Relaxed structures from a DFT study of the reaction C2H4(g) → C2H4* (addition to dangling bonds; one C atom bonds to each site) at an atom of a step's edge and a top atom bonded to it (bare Si and bare C) on otherwise H-covered 4H-SiC(000-1) with bilayer steps

They can include metastable forms and reference structures, such as a clean host or a free molecule. Learned potentials proposed many of the starting structures, and made any amorphous part.

A slab (C82H74Si80), relaxed in r2SCAN+rVV10 with the first 96 atoms held:
236
Lattice="12.2996 0 0 0 21.3035 0 0 0 25" pbc="T T F"
H 0 0 6
H 3.075 0 6
H 6.15 0 6
H 9.225 0 6
H 1.537 2.663 6
H 4.612 2.663 6
H 7.687 2.663 6
H 10.762 2.663 6
H 0 5.326 6
H 3.075 5.326 6
H 6.15 5.326 6
H 9.225 5.326 6
H 1.537 7.989 6
H 4.612 7.989 6
H 7.687 7.989 6
H 10.762 7.989 6
H 0 10.652 6
H 3.075 10.652 6
H 6.15 10.652 6
H 9.225 10.652 6
H 1.537 13.315 6
H 4.612 13.315 6
H 7.687 13.315 6
H 10.762 13.315 6
H 0 15.978 6
H 3.075 15.978 6
H 6.15 15.978 6
H 9.225 15.978 6
H 1.537 18.641 6
H 4.612 18.641 6
H 7.687 18.641 6
H 10.762 18.641 6
Si 0 0 7.49
Si 3.075 0 7.49
Si 6.15 0 7.49
Si 9.225 0 7.49
Si 1.537 2.663 7.49
Si 4.612 2.663 7.49
Si 7.687 2.663 7.49
Si 10.762 2.663 7.49
Si 0 5.326 7.49
Si 3.075 5.326 7.49
Si 6.15 5.326 7.49
Si 9.225 5.326 7.49
Si 1.537 7.989 7.49
Si 4.612 7.989 7.49
Si 7.687 7.989 7.49
Si 10.762 7.989 7.49
Si 0 10.652 7.49
Si 3.075 10.652 7.49
Si 6.15 10.652 7.49
Si 9.225 10.652 7.49
Si 1.537 13.315 7.49
Si 4.612 13.315 7.49
Si 7.687 13.315 7.49
Si 10.762 13.315 7.49
Si 0 15.978 7.49
Si 3.075 15.978 7.49
Si 6.15 15.978 7.49
Si 9.225 15.978 7.49
Si 1.537 18.641 7.49
Si 4.612 18.641 7.49
Si 7.687 18.641 7.49
Si 10.762 18.641 7.49
C 0 1.775 8.117
C 3.075 1.775 8.117
C 6.15 1.775 8.117
C 9.225 1.775 8.117
C 1.537 4.438 8.117
C 4.612 4.438 8.117
C 7.687 4.438 8.117
C 10.762 4.438 8.117
C 0 7.101 8.117
C 3.075 7.101 8.117
C 6.15 7.101 8.117
C 9.225 7.101 8.117
C 1.537 9.764 8.117
C 4.612 9.764 8.117
C 7.687 9.764 8.117
C 10.762 9.764 8.117
C 0 12.427 8.117
C 3.075 12.427 8.117
C 6.15 12.427 8.117
C 9.225 12.427 8.117
C 1.537 15.09 8.117
C 4.612 15.09 8.117
C 7.687 15.09 8.117
C 10.762 15.09 8.117
C 0 17.753 8.117
C 3.075 17.753 8.117
C 6.15 17.753 8.117
C 9.225 17.753 8.117
C 1.537 20.416 8.117
C 4.612 20.416 8.117
C 7.687 20.416 8.117
C 10.762 20.416 8.117
Si 0 1.778 10.002
Si 3.075 1.779 10.002
Si 6.15 1.777 10
Si 9.225 1.778 10.002
Si 1.537 4.442 9.999
Si 4.611 4.442 10
Si 7.689 4.439 9.998
Si 10.764 4.44 9.998
Si 0.002 7.104 10
Si 3.07 7.111 10
Si 6.151 7.096 9.999
Si 9.229 7.102 9.996
Si 1.538 9.759 10
Si 4.588 9.77 10.007
Si 7.704 9.762 9.993
Si 10.769 9.762 9.999
Si 0.004 12.422 9.999
Si 3.078 12.422 10.002
Si 6.138 12.422 10
Si 9.228 12.424 9.997
Si 1.539 15.088 10.009
Si 4.612 15.088 10.009
Si 7.686 15.088 10.008
Si 10.764 15.088 10.008
Si 0.001 17.746 10.014
Si 3.075 17.745 10.015
Si 6.15 17.746 10.014
Si 9.225 17.746 10.014
Si 1.538 20.421 9.986
Si 4.612 20.421 9.986
Si 7.687 20.421 9.986
Si 10.762 20.421 9.986
C 1.538 0.889 10.591
C 4.612 0.889 10.591
C 7.687 0.889 10.59
C 10.762 0.888 10.591
C 0 3.554 10.591
C 3.075 3.555 10.592
C 6.15 3.554 10.59
C 9.225 3.554 10.592
C 1.537 6.214 10.583
C 4.612 6.22 10.584
C 7.69 6.217 10.579
C 10.763 6.215 10.582
C -0.001 8.873 10.631
C 3.063 8.87 10.625
C 6.159 8.866 10.633
C 9.229 8.872 10.63
C 1.537 11.533 10.629
C 4.609 11.543 10.641
C 7.688 11.533 10.628
C 10.763 11.532 10.629
C 0 14.194 10.628
C 3.075 14.196 10.629
C 6.15 14.195 10.628
C 9.225 14.194 10.629
C 0 19.537 10.568
C 3.075 19.536 10.567
C 6.15 19.536 10.568
C 9.225 19.537 10.567
C 1.537 16.866 10.664
C 4.613 16.866 10.664
C 7.688 16.866 10.664
C 10.762 16.866 10.664
H 1.538 0.883 11.692
H 4.613 0.882 11.692
H 7.687 0.882 11.692
H 10.762 0.883 11.692
H 6.152 3.541 11.691
H 0 3.558 11.693
H 3.073 3.558 11.694
H 9.226 3.556 11.693
H 1.539 6.204 11.682
H 4.603 6.218 11.685
H 7.695 6.212 11.678
H 10.764 6.2 11.682
H 0 19.583 11.662
H 3.075 19.583 11.661
H 6.15 19.583 11.661
H 9.225 19.583 11.661
Si 6.087 9.16 12.449
Si 0.01 8.867 12.514
Si 3.109 8.893 12.529
Si 9.232 8.865 12.506
Si 1.541 11.511 12.522
Si 7.693 11.542 12.512
Si 10.769 11.514 12.519
Si 0.003 14.171 12.517
Si 3.078 14.164 12.518
Si 6.147 14.168 12.517
Si 9.226 14.176 12.516
Si 4.607 11.477 12.571
Si 1.539 16.839 12.565
Si 4.613 16.838 12.565
Si 7.687 16.84 12.565
Si 10.763 16.842 12.565
H 3.063 7.472 13.013
H 9.231 7.466 13.036
H 12.295 7.464 13.035
C 1.54 9.735 13.117
C 7.69 9.727 13.122
C 10.762 9.733 13.12
C 0.002 12.396 13.116
C 3.071 12.394 13.125
C 6.154 12.395 13.12
C 9.233 12.396 13.119
C 1.54 15.046 13.115
C 4.613 15.046 13.116
C 7.687 15.047 13.114
C 10.764 15.048 13.115
C 4.6 9.727 13.154
C 0.001 17.598 13.314
C 3.076 17.597 13.314
C 6.15 17.598 13.314
C 9.225 17.598 13.313
H 0.003 18.688 13.3
H 3.076 18.688 13.301
H 6.15 18.688 13.3
H 9.224 18.689 13.3
H 6.057 5.212 13.352
C 6.57 5.957 13.95
H 7.647 5.86 14.033
H 1.554 9.742 14.216
H 10.763 9.736 14.219
H 7.643 9.765 14.217
H 0.003 12.402 14.216
H 3.06 12.394 14.225
H 6.168 12.4 14.22
H 9.227 12.403 14.219
H 1.539 15.034 14.216
H 4.613 15.033 14.216
H 7.687 15.035 14.215
H 10.764 15.037 14.216
H 0.001 17.298 14.37
H 3.075 17.297 14.37
H 6.15 17.298 14.37
H 9.225 17.299 14.37
C 5.908 6.943 14.549
H 4.832 7.038 14.477
H 6.417 7.678 15.161

A slab (C82H74Si80), relaxed in r2SCAN+rVV10 with the first 96 atoms held:
236
Lattice="12.2996 0 0 0 21.3035 0 0 0 25" pbc="T T F"
H 0 0 6
H 3.075 0 6
H 6.15 0 6
H 9.225 0 6
H 1.537 2.663 6
H 4.612 2.663 6
H 7.687 2.663 6
H 10.762 2.663 6
H 0 5.326 6
H 3.075 5.326 6
H 6.15 5.326 6
H 9.225 5.326 6
H 1.537 7.989 6
H 4.612 7.989 6
H 7.687 7.989 6
H 10.762 7.989 6
H 0 10.652 6
H 3.075 10.652 6
H 6.15 10.652 6
H 9.225 10.652 6
H 1.537 13.315 6
H 4.612 13.315 6
H 7.687 13.315 6
H 10.762 13.315 6
H 0 15.978 6
H 3.075 15.978 6
H 6.15 15.978 6
H 9.225 15.978 6
H 1.537 18.641 6
H 4.612 18.641 6
H 7.687 18.641 6
H 10.762 18.641 6
Si 0 0 7.49
Si 3.075 0 7.49
Si 6.15 0 7.49
Si 9.225 0 7.49
Si 1.537 2.663 7.49
Si 4.612 2.663 7.49
Si 7.687 2.663 7.49
Si 10.762 2.663 7.49
Si 0 5.326 7.49
Si 3.075 5.326 7.49
Si 6.15 5.326 7.49
Si 9.225 5.326 7.49
Si 1.537 7.989 7.49
Si 4.612 7.989 7.49
Si 7.687 7.989 7.49
Si 10.762 7.989 7.49
Si 0 10.652 7.49
Si 3.075 10.652 7.49
Si 6.15 10.652 7.49
Si 9.225 10.652 7.49
Si 1.537 13.315 7.49
Si 4.612 13.315 7.49
Si 7.687 13.315 7.49
Si 10.762 13.315 7.49
Si 0 15.978 7.49
Si 3.075 15.978 7.49
Si 6.15 15.978 7.49
Si 9.225 15.978 7.49
Si 1.537 18.641 7.49
Si 4.612 18.641 7.49
Si 7.687 18.641 7.49
Si 10.762 18.641 7.49
C 0 1.775 8.117
C 3.075 1.775 8.117
C 6.15 1.775 8.117
C 9.225 1.775 8.117
C 1.537 4.438 8.117
C 4.612 4.438 8.117
C 7.687 4.438 8.117
C 10.762 4.438 8.117
C 0 7.101 8.117
C 3.075 7.101 8.117
C 6.15 7.101 8.117
C 9.225 7.101 8.117
C 1.537 9.764 8.117
C 4.612 9.764 8.117
C 7.687 9.764 8.117
C 10.762 9.764 8.117
C 0 12.427 8.117
C 3.075 12.427 8.117
C 6.15 12.427 8.117
C 9.225 12.427 8.117
C 1.537 15.09 8.117
C 4.612 15.09 8.117
C 7.687 15.09 8.117
C 10.762 15.09 8.117
C 0 17.753 8.117
C 3.075 17.753 8.117
C 6.15 17.753 8.117
C 9.225 17.753 8.117
C 1.537 20.416 8.117
C 4.612 20.416 8.117
C 7.687 20.416 8.117
C 10.762 20.416 8.117
Si 0 1.778 10.002
Si 3.075 1.779 10.002
Si 6.15 1.778 10.002
Si 9.225 1.778 10.002
Si 1.537 4.442 9.999
Si 4.611 4.441 10
Si 7.688 4.438 9.999
Si 10.763 4.44 9.998
Si 0.002 7.104 10
Si 3.07 7.11 10
Si 6.151 7.095 9.998
Si 9.228 7.101 9.999
Si 1.537 9.759 10
Si 4.585 9.772 10.003
Si 7.708 9.764 9.99
Si 10.769 9.761 10
Si 0.004 12.421 9.999
Si 3.077 12.422 10.003
Si 6.139 12.423 10
Si 9.229 12.424 9.997
Si 1.539 15.088 10.009
Si 4.612 15.088 10.009
Si 7.687 15.088 10.008
Si 10.764 15.088 10.008
Si 0.001 17.746 10.015
Si 3.075 17.745 10.015
Si 6.15 17.745 10.015
Si 9.225 17.746 10.014
Si 1.538 20.421 9.986
Si 4.612 20.421 9.986
Si 7.687 20.421 9.986
Si 10.762 20.421 9.986
C 1.538 0.889 10.591
C 4.612 0.889 10.59
C 7.687 0.889 10.59
C 10.762 0.888 10.591
C 0 3.554 10.591
C 3.075 3.555 10.592
C 6.149 3.555 10.592
C 9.225 3.554 10.592
C 1.537 6.214 10.583
C 4.613 6.22 10.586
C 7.687 6.216 10.586
C 10.763 6.215 10.582
C -0.001 8.872 10.631
C 3.063 8.87 10.623
C 6.158 8.871 10.622
C 9.229 8.872 10.631
C 1.538 11.532 10.63
C 4.609 11.543 10.643
C 7.689 11.533 10.628
C 10.763 11.532 10.63
C 0.001 14.194 10.629
C 3.075 14.195 10.63
C 6.151 14.195 10.628
C 9.226 14.194 10.629
C 0 19.536 10.568
C 3.075 19.536 10.567
C 6.15 19.536 10.567
C 9.225 19.536 10.567
C 1.538 16.866 10.664
C 4.613 16.866 10.664
C 7.688 16.865 10.664
C 10.763 16.866 10.664
H 1.538 0.883 11.692
H 4.612 0.883 11.692
H 7.687 0.882 11.692
H 10.762 0.883 11.692
H 0 3.558 11.692
H 3.073 3.558 11.693
H 6.15 3.555 11.693
H 9.226 3.557 11.693
H 1.539 6.203 11.682
H 4.607 6.211 11.687
H 7.69 6.203 11.687
H 10.765 6.199 11.682
H 0 19.583 11.662
H 3.075 19.583 11.661
H 6.15 19.583 11.661
H 9.225 19.583 11.661
Si 6.091 9.191 12.425
Si 0.011 8.865 12.514
Si 3.108 8.883 12.526
Si 9.233 8.862 12.508
Si 1.541 11.508 12.523
Si 7.696 11.543 12.513
Si 10.771 11.512 12.52
Si 0.003 14.169 12.517
Si 3.079 14.164 12.518
Si 6.149 14.169 12.516
Si 9.227 14.175 12.517
Si 4.609 11.479 12.572
Si 1.54 16.837 12.566
Si 4.613 16.838 12.566
Si 7.688 16.84 12.565
Si 10.764 16.841 12.565
H 3.067 7.466 13.01
H 9.226 7.463 13.036
H 12.296 7.461 13.033
C 1.543 9.731 13.117
C 7.689 9.724 13.122
C 10.763 9.731 13.119
C 0.003 12.394 13.117
C 3.072 12.391 13.127
C 6.157 12.395 13.121
C 9.235 12.395 13.12
C 1.541 15.044 13.115
C 4.614 15.045 13.116
C 7.688 15.046 13.114
C 10.765 15.047 13.115
C 4.603 9.72 13.15
C 0.002 17.596 13.315
C 3.076 17.596 13.315
C 6.151 17.596 13.314
C 9.226 17.597 13.314
H 0.004 18.686 13.305
H 3.077 18.687 13.304
H 6.151 18.686 13.304
H 9.225 18.687 13.304
H 1.557 9.736 14.216
H 10.766 9.734 14.219
H 7.624 9.764 14.216
H 0.003 12.401 14.217
H 3.056 12.396 14.227
H 6.18 12.404 14.22
H 9.227 12.4 14.22
H 1.54 15.032 14.216
H 4.615 15.031 14.216
H 7.687 15.034 14.215
H 10.765 15.036 14.216
H 0.002 17.293 14.371
H 3.076 17.294 14.371
H 6.151 17.294 14.37
H 9.226 17.294 14.37
H 4.979 10.859 15.716
H 5.846 8.614 15.879
C 5.589 10.574 16.568
C 6.065 9.34 16.654
H 5.785 11.319 17.331
H 6.672 9.013 17.491
